Relaxed structures: Fm-3m Pd(111) on P63/mmc Na3P(10-10)

13 cells of Pd(111) on 2 of Na3P(10-10), with [13-4] along [1-210]; the film is strained by +1.5% and −1.4% in the plane and +0.2% along its normal. The learned potential PET-MAD placed the film on the substrate, for up to three pairs of terminations. DFT then relaxed up to 6 Å on each side of the interface, with the rest of the substrate held and the rest of the film rigid, and the same atoms of each slab alone.

The interface (Na72P24Pd78), relaxed in r2SCAN+rVV10:
174
Lattice="-9.7981 0 0 -4.8991 -8.7345 0 0 0 51.2" pbc="T T F"
Na -9.796 -2.181 6.524
Na -4.897 -2.181 6.524
Na -12.247 -8.092 7.899
Na -7.348 -8.092 7.899
Na -12.249 -5.021 7.899
Na -7.35 -5.021 7.899
P -7.348 -2.189 7.977
P -2.448 -2.189 7.977
P -9.799 -6.554 9.17
P -4.899 -6.554 9.17
Na -9.804 -3.663 9.34
Na -4.905 -3.663 9.34
Na -9.798 -0.711 9.347
Na -4.899 -0.711 9.347
Na -12.247 -6.56 10.673
Na -7.348 -6.56 10.673
Na -7.351 -2.198 10.772
Na -2.451 -2.198 10.772
Na -9.798 -8.022 12.14
Na -4.899 -8.022 12.14
Na -9.798 -5.08 12.14
Na -4.899 -5.08 12.14
P -9.798 -2.184 12.14
P -4.899 -2.184 12.14
P -12.248 -6.551 13.554
P -7.349 -6.551 13.554
Na -7.349 -3.655 13.554
Na -2.45 -3.655 13.554
Na -7.349 -0.713 13.554
Na -2.45 -0.713 13.554
Na -9.798 -6.551 14.968
Na -4.899 -6.551 14.968
Na -9.798 -2.184 14.968
Na -4.899 -2.184 14.968
Na -12.248 -8.022 16.383
Na -7.349 -8.022 16.383
Na -12.248 -5.08 16.383
Na -7.349 -5.08 16.383
P -7.349 -2.184 16.383
P -2.45 -2.184 16.383
P -9.798 -6.551 17.797
P -4.899 -6.551 17.797
Na -9.798 -3.655 17.797
Na -4.899 -3.655 17.797
Na -9.798 -0.713 17.797
Na -4.899 -0.713 17.797
Na -12.248 -6.551 19.211
Na -7.349 -6.551 19.211
Na -7.349 -2.184 19.211
Na -2.45 -2.184 19.211
Na -9.798 -8.022 20.625
Na -4.899 -8.022 20.625
Na -9.798 -5.08 20.625
Na -4.899 -5.08 20.625
P -9.798 -2.184 20.625
P -4.899 -2.184 20.625
P -12.248 -6.551 22.04
P -7.349 -6.551 22.04
Na -7.349 -3.655 22.04
Na -2.45 -3.655 22.04
Na -7.349 -0.713 22.04
Na -2.45 -0.713 22.04
Na -9.798 -6.551 23.454
Na -4.899 -6.551 23.454
Na -9.798 -2.184 23.454
Na -4.899 -2.184 23.454
Na -12.248 -8.022 24.868
Na -7.349 -8.022 24.868
Na -12.248 -5.08 24.868
Na -7.349 -5.08 24.868
P -7.349 -2.184 24.868
P -2.45 -2.184 24.868
Na -4.9 -3.496 26.083
Na -9.813 -3.643 26.237
Na -9.775 -0.797 26.218
P -5.031 -6.603 26.334
P -9.94 -6.479 26.26
Na -4.827 -0.549 26.632
Na -12.245 -7.34 27.724
Na -7.617 -6.308 27.754
Na -7.29 -2.37 27.753
Na -2.449 -2.179 27.763
Na -4.571 -4.944 28.557
Na -5.408 -8.191 28.916
Na -10.513 -5.069 28.944
P -9.746 -2.274 28.884
P -4.877 -2.192 29.072
Na -7.11 -1.067 30.82
Na -9.097 -8.51 30.899
Na -2.765 -3.073 31.001
Na -8.659 -3.817 31.061
Na -13.238 -6.687 31.171
Na -5.624 -3.88 31.213
Na -10.356 -1.173 31.286
P -6.318 -7.018 31.78
P -10.717 -5.647 31.902
Pd -7.915 -6.508 33.296
Pd -10.5 -7.33 33.358
Pd -5.191 -5.816 33.379
Pd -12.366 -5.158 33.411
Pd -5.973 -8.524 33.487
Pd -13.114 -7.962 33.541
Pd -9.716 -4.443 33.518
Pd -7.086 -3.811 33.549
Pd -6.312 -1.214 33.524
Pd -3.686 -0.541 33.526
Pd -4.414 -3.144 33.571
Pd -1.796 -2.464 33.59
Pd -8.932 -1.828 33.551
Pd -7.488 -8.068 35.741
Pd -11.984 -6.742 35.727
Pd -9.354 -6.086 35.694
Pd -6.732 -5.413 35.725
Pd -4.088 -4.763 35.711
Pd -5.227 -0.009 35.74
Pd -4.835 -7.407 35.755
Pd -11.263 -4.055 35.794
Pd -8.631 -3.385 35.799
Pd -5.976 -2.718 35.815
Pd -3.35 -2.028 35.826
Pd -10.495 -1.331 35.786
Pd -7.846 -0.705 35.814
Pd -11.658 -8.302 38.011
Pd -9.025 -7.635 37.988
Pd -6.384 -6.969 37.993
Pd -3.738 -6.296 37.992
Pd -10.9 -5.631 37.995
Pd -8.271 -4.966 37.993
Pd -5.633 -4.299 38.005
Pd -3.008 -3.62 38.018
Pd -10.165 -2.936 38.03
Pd -7.523 -2.271 38.037
Pd -4.89 -1.586 38.033
Pd -2.246 -0.91 38.019
Pd -9.402 -0.243 38.019
Pd -6.038 -8.552 40.249
Pd -13.198 -7.88 40.249
Pd -10.56 -7.208 40.249
Pd -7.922 -6.536 40.249
Pd -5.285 -5.864 40.249
Pd -12.445 -5.192 40.249
Pd -9.807 -4.52 40.249
Pd -7.169 -3.848 40.249
Pd -4.531 -3.176 40.249
Pd -1.893 -2.505 40.249
Pd -9.053 -1.833 40.249
Pd -6.415 -1.161 40.249
Pd -3.777 -0.489 40.249
Pd -7.553 -8.096 42.477
Pd -4.915 -7.424 42.477
Pd -12.076 -6.752 42.477
Pd -9.438 -6.08 42.477
Pd -6.8 -5.409 42.477
Pd -4.162 -4.737 42.477
Pd -11.322 -4.065 42.477
Pd -8.684 -3.393 42.477
Pd -6.046 -2.721 42.477
Pd -3.408 -2.049 42.477
Pd -10.568 -1.377 42.477
Pd -7.93 -0.705 42.477
Pd -5.292 -0.033 42.477
Pd -11.705 -8.309 44.732
Pd -9.067 -7.638 44.732
Pd -6.429 -6.966 44.732
Pd -3.791 -6.294 44.732
Pd -10.951 -5.622 44.732
Pd -8.313 -4.95 44.732
Pd -5.675 -4.278 44.732
Pd -3.037 -3.606 44.732
Pd -10.197 -2.934 44.732
Pd -7.559 -2.262 44.732
Pd -4.921 -1.591 44.732
Pd -2.284 -0.919 44.732
Pd -9.444 -0.247 44.732

The strained slab of Fm-3m Pd(111) alone (Pd78), relaxed in r2SCAN+rVV10:
78
Lattice="-9.7981 0 0 -4.8991 -8.7345 0 0 0 25.6" pbc="T T F"
Pd -5.943 -8.573 7.209
Pd -13.103 -7.901 7.209
Pd -10.465 -7.229 7.208
Pd -7.829 -6.559 7.209
Pd -5.192 -5.886 7.207
Pd -12.351 -5.214 7.21
Pd -9.711 -4.54 7.211
Pd -7.077 -3.869 7.205
Pd -4.438 -3.199 7.207
Pd -1.8 -2.527 7.209
Pd -8.958 -1.855 7.209
Pd -6.321 -1.182 7.207
Pd -3.682 -0.511 7.208
Pd -7.488 -8.092 9.464
Pd -4.85 -7.418 9.462
Pd -12.009 -6.749 9.463
Pd -9.373 -6.076 9.463
Pd -6.736 -5.404 9.461
Pd -4.096 -4.732 9.462
Pd -11.257 -4.059 9.464
Pd -8.618 -3.388 9.465
Pd -5.982 -2.716 9.461
Pd -3.344 -2.045 9.462
Pd -10.503 -1.374 9.463
Pd -7.866 -0.701 9.463
Pd -5.227 -0.03 9.463
Pd -11.669 -8.283 11.687
Pd -9.031 -7.61 11.687
Pd -6.392 -6.938 11.686
Pd -3.754 -6.267 11.686
Pd -10.915 -5.594 11.687
Pd -8.276 -4.924 11.687
Pd -5.638 -4.251 11.685
Pd -3.001 -3.578 11.687
Pd -10.161 -2.907 11.688
Pd -7.523 -2.236 11.687
Pd -4.885 -1.563 11.687
Pd -2.247 -0.892 11.686
Pd -9.408 -0.22 11.687
Pd -6.042 -8.479 13.912
Pd -13.202 -7.807 13.912
Pd -10.564 -7.135 13.912
Pd -7.926 -6.463 13.912
Pd -5.288 -5.791 13.912
Pd -12.448 -5.119 13.912
Pd -9.81 -4.447 13.912
Pd -7.172 -3.776 13.912
Pd -4.534 -3.104 13.912
Pd -1.896 -2.432 13.912
Pd -9.057 -1.76 13.912
Pd -6.419 -1.088 13.912
Pd -3.781 -0.416 13.912
Pd -10.195 -8.695 16.14
Pd -7.557 -8.023 16.14
Pd -4.919 -7.352 16.14
Pd -12.079 -6.68 16.14
Pd -9.441 -6.008 16.14
Pd -6.803 -5.336 16.14
Pd -4.165 -4.664 16.14
Pd -11.326 -3.992 16.14
Pd -8.688 -3.32 16.14
Pd -6.05 -2.648 16.14
Pd -3.412 -1.976 16.14
Pd -0.774 -1.305 16.14
Pd -7.934 -0.633 16.14
Pd -11.708 -8.237 18.395
Pd -9.07 -7.565 18.395
Pd -6.433 -6.893 18.395
Pd -3.795 -6.221 18.395
Pd -10.955 -5.549 18.395
Pd -8.317 -4.877 18.395
Pd -5.679 -4.205 18.395
Pd -3.041 -3.534 18.395
Pd -10.201 -2.862 18.395
Pd -7.563 -2.19 18.395
Pd -4.925 -1.518 18.395
Pd -2.287 -0.846 18.395
Pd -9.447 -0.174 18.395
